Relaxed structures from a DFT study of CH3CO adsorbed on Ni-terminated δ-Ni2Si(100) (axes b < a < c)

They can include metastable forms and reference structures, such as a clean host or a free molecule. Learned potentials proposed many of the starting structures, and made any amorphous part.

A slab (C2H3Ni48OSi24), relaxed in rev-vdW-DF2 with the first 32 atoms held:
78
Lattice="10.2355 0 0 -0.551 10.2207 0 0 0 22.5" pbc="T T F"
Ni 0.311 1.679 6
Ni 7.85 4.234 6
Ni 5.154 6.789 6
Ni 2.457 9.344 6
Ni 4.737 0.949 6.646
Ni 2.041 3.504 6.646
Ni 9.58 6.059 6.646
Ni 6.883 8.614 6.646
Si 9.008 0.055 6.872
Si 6.311 2.61 6.872
Si 3.615 5.165 6.872
Si 0.918 7.72 6.872
Si 2.542 1.332 7.232
Si -0.155 3.887 7.232
Si 7.384 6.443 7.232
Si 4.687 8.998 7.232
Ni 8.507 2.226 7.459
Ni 5.81 4.782 7.459
Ni 3.114 7.337 7.459
Ni 0.417 9.892 7.459
Ni 6.777 0.401 8.104
Ni 4.081 2.956 8.104
Ni 1.384 5.511 8.104
Ni 8.923 8.067 8.104
Ni 0.762 2.154 8.508
Ni 8.3 4.709 8.508
Ni 5.604 7.264 8.508
Ni 2.907 9.819 8.508
Ni 9.268 0.329 9.154
Ni 6.571 2.884 9.154
Ni 3.874 5.439 9.154
Ni 1.178 7.994 9.154
Si 2.301 3.777 9.35
Si 7.136 8.879 9.255
Si 4.99 1.23 9.352
Si 9.842 6.326 9.354
Si 8.728 2.47 9.783
Si 6.033 5.017 9.794
Si 3.338 7.572 9.795
Si 0.645 10.131 9.785
Ni 2.777 1.58 9.935
Ni 0.079 4.132 9.935
Ni 7.617 6.684 9.912
Ni 4.916 9.248 9.893
Ni 4.499 3.396 10.543
Ni 1.801 5.947 10.535
Ni 9.358 8.476 10.541
Ni 7.158 0.859 10.575
Ni 0.354 1.72 11.045
Ni 7.903 4.293 11.031
Ni 2.494 9.395 11.033
Ni 5.187 6.82 11.08
Ni 6.862 8.607 11.446
Ni 4.738 0.911 11.596
Ni 2.024 3.487 11.581
Ni 9.541 6.07 11.594
Si 8.988 0.04 11.99
Ni 8.476 2.231 12.213
Ni 5.802 4.728 12.226
Si 7.352 6.441 12.241
Ni 3.06 7.314 12.22
Si 4.659 8.967 12.2
Ni 0.408 9.857 12.24
Si 2.535 1.316 12.264
Si 6.236 2.496 12.327
Si -0.167 3.89 12.262
Si 3.56 5.101 12.279
Si 0.816 7.645 12.306
Ni 4.043 2.919 12.907
Ni 1.35 5.476 12.902
Ni 8.77 8.139 12.948
Ni 6.805 0.277 12.971
C 7.904 8.749 14.499
O 7.005 9.622 14.562
H 9.345 7.718 15.749
C 8.315 8.093 15.797
H 7.648 7.229 15.961
H 8.193 8.796 16.635

A slab (C2H3Ni48OSi24), relaxed in rev-vdW-DF2 with the first 32 atoms held:
78
Lattice="10.2355 0 0 -0.551 10.2207 0 0 0 22.5" pbc="T T F"
Ni 0.311 1.679 6
Ni 7.85 4.234 6
Ni 5.154 6.789 6
Ni 2.457 9.344 6
Ni 4.737 0.949 6.646
Ni 2.041 3.504 6.646
Ni 9.58 6.059 6.646
Ni 6.883 8.614 6.646
Si 9.008 0.055 6.872
Si 6.311 2.61 6.872
Si 3.615 5.165 6.872
Si 0.918 7.72 6.872
Si 2.542 1.332 7.232
Si -0.155 3.887 7.232
Si 7.384 6.443 7.232
Si 4.687 8.998 7.232
Ni 8.507 2.226 7.459
Ni 5.81 4.782 7.459
Ni 3.114 7.337 7.459
Ni 0.417 9.892 7.459
Ni 6.777 0.401 8.104
Ni 4.081 2.956 8.104
Ni 1.384 5.511 8.104
Ni 8.923 8.067 8.104
Ni 0.762 2.154 8.508
Ni 8.3 4.709 8.508
Ni 5.604 7.264 8.508
Ni 2.907 9.819 8.508
Ni 9.268 0.329 9.154
Ni 6.571 2.884 9.154
Ni 3.874 5.439 9.154
Ni 1.178 7.994 9.154
Si 4.999 1.216 9.324
Si 2.293 3.78 9.324
Si 9.831 6.338 9.356
Si 7.148 8.88 9.356
Si 6.049 5.034 9.739
Si 8.741 2.471 9.788
Si 3.345 7.584 9.788
Si 0.648 10.136 9.789
Ni 2.789 1.593 9.916
Ni 0.073 4.138 9.933
Ni 4.925 9.239 9.933
Ni 7.614 6.685 9.954
Ni 7.221 0.818 10.524
Ni 1.777 5.977 10.524
Ni 9.343 8.51 10.537
Ni 4.547 3.448 10.603
Ni 0.373 1.724 11.04
Ni 2.499 9.408 11.04
Ni 7.8 4.261 11.068
Ni 5.184 6.74 11.068
Ni 4.708 0.948 11.552
Ni 2.042 3.475 11.552
Ni 9.541 6.008 11.589
Ni 6.834 8.573 11.589
Si 6.281 2.546 12.088
Si 3.553 5.131 12.089
Ni 8.509 2.181 12.206
Ni 3.068 7.337 12.206
Ni 0.389 9.863 12.216
Si 2.535 1.325 12.267
Si -0.157 3.857 12.266
Si 7.351 6.408 12.279
Si 0.826 7.638 12.286
Si 4.657 8.994 12.266
Si 8.38 10.179 12.286
Ni 5.765 4.734 12.557
Ni 6.729 0.384 12.87
Ni 1.37 5.462 12.871
Ni 8.874 8.015 12.898
Ni 4.044 2.919 12.978
C 5.485 4.434 14.407
O 4.662 3.567 14.769
H 7.312 5.071 15.309
H 6.029 6.286 15.317
C 6.23 5.213 15.456
H 5.933 4.893 16.465
